Relaxed crystal structures

La4TeS3 (P63/mmc), relaxed in r2SCAN+rVV10:
{"group": "P6_3/mmc", "cell": {"a": 4.211, "c": 28.429}, "sites": [["La", "4e", 0, 0, 0.1733], ["La", "4f", "1/3", "2/3", 0.0605], ["Te", "2c", "1/3", "2/3", 0.25], ["S", "2a", 0, 0, 0], ["S", "4f", "1/3", "2/3", 0.6169]]}

Ag4TeS5 (P-1), relaxed in r2SCAN+rVV10:
{"group": "P-1", "cell": {"a": 6.767, "b": 6.853, "c": 12.356, "alpha": 73.82, "beta": 103.91, "gamma": 117.44}, "sites": [["Ag", "2i", 0.5261, 1.0039, 0.2115], ["Ag", "2i", 0.2087, 0.5095, 0.2251], ["Ag", "2i", 0.6386, 0.4851, 0.1734], ["Ag", "2i", 0.7079, 0.2334, 0.4001], ["Te", "2i", 0.0131, 0.9483, 0.2814], ["S", "2i", 0.3177, 0.8495, 0.38], ["S", "2i", 0.0705, 0.2188, 0.3867], ["S", "2i", 0.6964, 0.6273, 0.3532], ["S", "2i", 0.7895, 0.319, 0.0855], ["S", "2i", 0.4266, 0.7232, 0.0699]]}

Ag4TeS5 (I4/m), relaxed in r2SCANh:
{"group": "I4/m", "cell": {"a": 8.601, "c": 5.257}, "sites": [["Ag", "8h", 0.2049, 0.3981, 0], ["Te", "2a", 0, 0, 0], ["S", "2b", 0, 0, 0.5], ["S", "8h", 0.0791, 0.7084, 0]]}

Ag4TeS5 (P-1), relaxed in r2SCANh:
{"group": "P-1", "cell": {"a": 6.954, "b": 6.911, "c": 12.428, "alpha": 73.61, "beta": 103.77, "gamma": 116.66}, "sites": [["Ag", "2i", 0.5165, -0.0062, 0.2149], ["Ag", "2i", 0.1942, 0.4938, 0.2139], ["Ag", "2i", 0.626, 0.4835, 0.172], ["Ag", "2i", 0.7059, 0.2325, 0.3992], ["Te", "2i", 0.0124, 0.9436, 0.281], ["S", "2i", 0.3101, 0.8534, 0.3806], ["S", "2i", 0.0562, 0.2159, 0.3773], ["S", "2i", 0.7047, 0.6362, 0.3501], ["S", "2i", 0.7708, 0.3079, 0.0892], ["S", "2i", 0.4203, 0.7229, 0.0693]]}
